Relaxed point defects in In2AlSb3 (I-4m2)

Each is one defect in a periodic cell, named by the atoms that it adds and removes. Nearby atoms may have rearranged, and its site needn't be the most stable one. Unless it was free, the lattice is the bulk crystal's, which may come from another functional.

One interstitial Al atom (Al26In50Sb75, charge +2, atomic moments summing to 0.5 μB), relaxed in r2SCAN+rVV10:
151
Lattice="-11.2978 -11.2978 -9.6056 -11.2978 11.2978 -9.6056 11.2978 -11.2978 -9.6056" pbc="T T T"
In -9.023 -13.557 -25.681
In -13.547 -9.019 -25.665
In -9.039 -9.041 -25.669
Sb -6.78 -13.563 -24.009
Sb -11.296 -9.029 -24.006
Sb -6.782 -9.041 -24.012
In -6.784 -11.301 -22.357
In -6.79 -6.777 -22.363
In -11.295 -11.28 -22.348
In -11.31 -6.771 -22.342
Sb -4.526 -15.817 -20.671
Sb -9.037 -11.303 -20.677
Sb -4.523 -11.305 -20.682
Sb -13.562 -6.781 -20.668
Sb -9.036 -6.788 -20.672
Sb -4.521 -6.791 -20.692
Sb -18.077 -2.261 -20.665
Sb -13.559 -2.26 -20.667
Sb -9.036 -2.256 -20.673
Sb -4.523 -2.243 -20.689
Al -4.511 -4.516 -19.278
Al -4.518 -18.072 -19.207
Al 0.002 -18.073 -19.205
Al -9.035 -13.553 -19.205
Al -4.516 -13.557 -19.209
Al -0.002 -13.555 -19.204
Al -13.557 -9.031 -19.203
Al -9.052 -9.047 -19.216
Al -4.515 -9.045 -19.229
Al -18.062 -4.522 -19.213
Al -13.567 -4.519 -19.212
Al -9.116 -4.522 -19.243
Al -18.07 -0.008 -19.197
Al -13.554 -0.01 -19.193
Sb -6.778 -9.089 -17.774
Sb -2.255 -9.09 -17.774
Sb -6.781 0.04 -17.773
Sb -2.258 0.043 -17.774
Sb -2.26 -18.071 -17.745
Sb -6.774 -13.57 -17.746
Sb -2.263 -13.567 -17.739
Sb -11.298 -9.05 -17.743
Sb -15.817 -4.524 -17.743
Sb -11.319 -4.525 -17.731
Sb -6.777 -4.529 -17.735
Sb -2.25 -4.523 -17.737
Sb -20.332 0.001 -17.741
Sb -15.815 -0.006 -17.739
Sb -11.294 -0.001 -17.738
In -2.266 -15.822 -16.059
In 2.251 -15.821 -16.063
In -6.794 -11.328 -16.06
In -2.248 -11.325 -16.055
In 2.262 -11.304 -16.064
In -6.866 -6.889 -16.062
In -2.17 -6.884 -16.068
In -11.319 -6.796 -16.072
In 2.279 -6.795 -16.074
In -15.823 -2.27 -16.068
In -11.321 -2.26 -16.071
In -6.868 -2.172 -16.073
In -2.179 -2.168 -16.073
In -15.82 2.247 -16.063
In -11.304 2.256 -16.065
In -6.797 2.276 -16.061
Al -4.518 -4.558 -15.997
Sb -4.523 -15.825 -14.4
Sb -0.005 -15.822 -14.402
Sb 4.514 -15.819 -14.411
Sb -9.045 -11.312 -14.401
Sb -4.523 -11.317 -14.417
Sb 0.006 -11.312 -14.401
Sb 4.522 -11.297 -14.407
Sb -13.565 -6.783 -14.401
Sb -9.079 -6.785 -14.377
Sb -4.516 -6.816 -14.397
Sb 0.039 -6.782 -14.378
Sb 4.524 -6.779 -14.405
Sb -13.568 -2.264 -14.404
Sb -9.078 -2.263 -14.383
Sb -4.523 -2.257 -14.414
Sb 0.034 -2.258 -14.385
Sb -13.561 2.255 -14.407
Sb -9.048 2.269 -14.401
Sb -4.523 2.261 -14.421
In 4.507 -13.56 -12.758
In -13.563 -0.003 -12.75
In -13.553 4.52 -12.76
In -4.523 -13.574 -12.732
In -0.012 -13.572 -12.738
In -9.052 -9.064 -12.741
In 0.007 -9.063 -12.743
In 4.512 -9.039 -12.75
In -13.569 -4.523 -12.745
In -9.055 -4.521 -12.728
In 0.007 -4.517 -12.731
In 4.514 -4.522 -12.744
In -9.053 0.017 -12.745
In -4.524 0.086 -12.673
In -9.033 4.527 -12.74
In -4.522 4.515 -12.736
In -4.518 -9.168 -12.642
In -4.523 -4.525 -12.636
Sb -11.304 -9.035 -11.065
Sb 2.26 -9.034 -11.068
Sb 6.772 -9.029 -11.073
Sb -11.311 -4.519 -11.063
Sb 2.264 -4.518 -11.059
Sb -11.307 -0.006 -11.07
Sb -6.804 -0.009 -11.056
Sb -2.242 -0.006 -11.054
Sb -11.302 4.511 -11.07
Sb -6.778 4.515 -11.065
Sb -11.304 9.045 -11.067
Sb -6.807 -9.033 -11.046
Sb -2.23 -9.035 -11.042
Sb -6.812 -4.522 -11.036
Sb -2.23 -4.52 -11.036
Al -11.279 -11.29 -9.608
Al 2.246 -11.29 -9.612
Al 6.78 -11.285 -9.621
Al -6.778 -6.781 -9.573
Al -2.257 -6.779 -9.574
Al 2.261 -6.777 -9.6
Al -6.779 -2.252 -9.578
Al -2.257 -2.251 -9.579
Al -11.277 2.252 -9.613
Al -6.771 2.265 -9.599
Al -11.214 6.778 -9.642
Sb -9.045 -6.782 -8.13
Sb -4.519 -6.784 -8.126
Sb 0.006 -6.783 -8.131
Sb 4.52 -6.774 -8.139
Sb -9.045 -2.263 -8.132
Sb -4.519 -2.261 -8.131
Sb 0.006 -2.264 -8.133
Sb -9.033 2.25 -8.139
Sb -4.517 2.256 -8.138
Sb -9.015 6.771 -8.128
In -4.521 -4.522 -6.459
In 0.005 -4.524 -6.458
In 4.519 -4.524 -6.456
In -4.518 0.001 -6.46
In -0.004 -0.009 -6.459
In -4.52 4.515 -6.465
Sb -2.258 -4.52 -4.805
Sb 2.261 -4.519 -4.797
Sb -2.26 0.001 -4.798
In -2.258 -2.263 -3.15
In 2.265 -2.272 -3.131
In -2.264 2.257 -3.138

Al in place of one Sb atom (Al26In50Sb74, charge -2), relaxed in r2SCAN+rVV10:
150
Lattice="-11.2978 -11.2978 -9.6056 -11.2978 11.2978 -9.6056 11.2978 -11.2978 -9.6056" pbc="T T T"
Al -11.293 -11.293 -28.792
In -13.382 -9.039 -25.574
In -9.22 -9.038 -25.571
Sb -6.811 -9.035 -24.053
Sb -6.805 -13.527 -24.013
Al -11.302 -9.044 -24.015
In -11.297 -11.122 -22.455
In -11.298 -6.962 -22.46
In -6.79 -15.793 -22.364
In -6.812 -11.257 -22.342
In -6.813 -6.815 -22.338
Sb -4.529 -15.805 -20.687
Sb -9.077 -11.311 -20.674
Sb -4.527 -11.293 -20.677
Sb -13.511 -6.76 -20.676
Sb -9.081 -6.762 -20.673
Sb -4.53 -6.775 -20.674
Sb -18.063 -2.263 -20.685
Sb -13.553 -2.261 -20.673
Sb -9.042 -2.261 -20.676
Sb -4.532 -2.264 -20.685
Al -4.505 -18.059 -19.214
Al 0.003 -18.064 -19.19
Al -9.022 -13.542 -19.204
Al -4.51 -13.548 -19.212
Al -13.551 -9.034 -19.239
Al -9.027 -9.035 -19.234
Al -4.513 -9.033 -19.21
Al -18.074 -4.517 -19.212
Al -13.562 -4.526 -19.207
Al -9.023 -4.526 -19.208
Al -4.509 -4.516 -19.208
Al -18.082 -0.004 -19.212
Al -4.507 -0.005 -19.213
Sb -11.292 -9.037 -17.756
Sb -2.271 -18.116 -17.748
Sb -6.764 -13.567 -17.735
Sb -2.255 -13.566 -17.745
Sb -6.775 -9.037 -17.746
Sb -2.256 -9.035 -17.745
Sb -15.821 -4.509 -17.736
Sb -11.293 -4.52 -17.744
Sb -6.766 -4.511 -17.735
Sb -2.253 -4.502 -17.743
Sb -20.318 0.043 -17.748
Sb -15.816 0.004 -17.748
Sb -11.294 -0.003 -17.747
Sb -6.775 0.003 -17.747
Sb -2.272 0.04 -17.75
In -6.753 -15.828 -16.058
In -2.22 -15.85 -16.082
In 2.218 -15.85 -16.084
In -11.296 -11.291 -16.074
In -6.775 -11.297 -16.072
In -2.259 -11.303 -16.074
In 2.26 -11.3 -16.076
In -11.296 -6.787 -16.074
In -6.774 -6.779 -16.069
In -2.258 -6.769 -16.074
In 2.261 -6.767 -16.077
In -15.839 -2.251 -16.058
In -11.297 -2.266 -16.065
In -6.754 -2.252 -16.06
In -2.22 -2.222 -16.076
In 2.222 -2.222 -16.077
In -15.829 2.259 -16.051
In -11.3 2.257 -16.069
In -6.772 2.259 -16.055
Sb -4.491 2.261 -14.451
Sb -4.487 -15.844 -14.408
Sb -0.001 -15.849 -14.369
Sb 4.487 -15.846 -14.409
Sb -9.037 -11.295 -14.408
Sb -4.518 -11.301 -14.406
Sb 0.001 -11.292 -14.41
Sb 4.52 -11.301 -14.409
Sb -13.556 -6.776 -14.407
Sb -9.036 -6.776 -14.408
Sb -4.516 -6.771 -14.404
Sb 0.002 -6.781 -14.409
Sb 4.519 -6.772 -14.408
Sb -13.563 -2.254 -14.409
Sb -9.03 -2.254 -14.411
Sb -4.489 -2.232 -14.408
Sb 0 -2.233 -14.366
Sb -13.553 2.263 -14.406
Sb -9.045 2.263 -14.409
In -4.509 -13.579 -12.759
In -0.003 -13.568 -12.766
In 4.508 -13.579 -12.761
In 4.523 -9.037 -12.751
In -4.511 -4.495 -12.755
In -0.002 -4.511 -12.759
In -13.553 -9.034 -12.739
In -9.045 -9.035 -12.741
In -4.528 -9.036 -12.748
In -0.002 -9.038 -12.749
In -13.558 -4.513 -12.746
In -9.039 -4.513 -12.748
In -13.562 0.004 -12.741
In -9.028 0.004 -12.744
In -4.48 0.039 -12.742
In -13.563 4.521 -12.738
In -9.03 4.521 -12.74
In -4.481 4.482 -12.738
Sb -11.297 -9.033 -11.061
Sb -6.78 -9.034 -11.067
Sb -2.262 -9.034 -11.071
Sb 2.261 -9.036 -11.072
Sb 6.778 -9.034 -11.068
Sb -11.297 -4.516 -11.071
Sb -6.769 -4.507 -11.08
Sb -2.257 -4.514 -11.066
Sb 2.257 -4.513 -11.066
Sb -11.293 0.006 -11.072
Sb -6.762 0.005 -11.077
Sb -2.216 -0.014 -11.07
Sb -11.294 4.523 -11.067
Sb -6.762 4.522 -11.073
Sb -11.298 9.05 -11.07
Al -2.259 -11.297 -9.606
Al 2.268 -11.299 -9.608
Al -6.787 -6.761 -9.607
Al -2.261 -6.77 -9.604
Al 2.267 -6.77 -9.605
Al -11.292 -2.251 -9.608
Al -6.777 -2.249 -9.608
Al -2.265 -2.244 -9.6
Al -11.292 2.266 -9.603
Al -6.769 2.264 -9.608
Al -11.293 6.788 -9.606
Sb -9.023 -6.82 -8.142
Sb -4.52 -6.781 -8.141
Sb 0.002 -6.777 -8.139
Sb 4.524 -6.782 -8.144
Sb -9.035 -2.266 -8.14
Sb -4.524 -2.268 -8.131
Sb 0.004 -2.259 -8.137
Sb -9.031 2.265 -8.143
Sb -4.507 2.261 -8.145
Sb -9.035 6.798 -8.14
In -4.544 -4.528 -6.451
In -0.001 -4.516 -6.457
In -4.517 0.002 -6.468
In -4.518 4.517 -6.466
Sb -2.267 -4.519 -4.801
Sb 2.267 -4.519 -4.804
Sb -2.258 0.004 -4.801
In -2.262 -2.258 -3.138
In 2.26 -2.259 -3.138
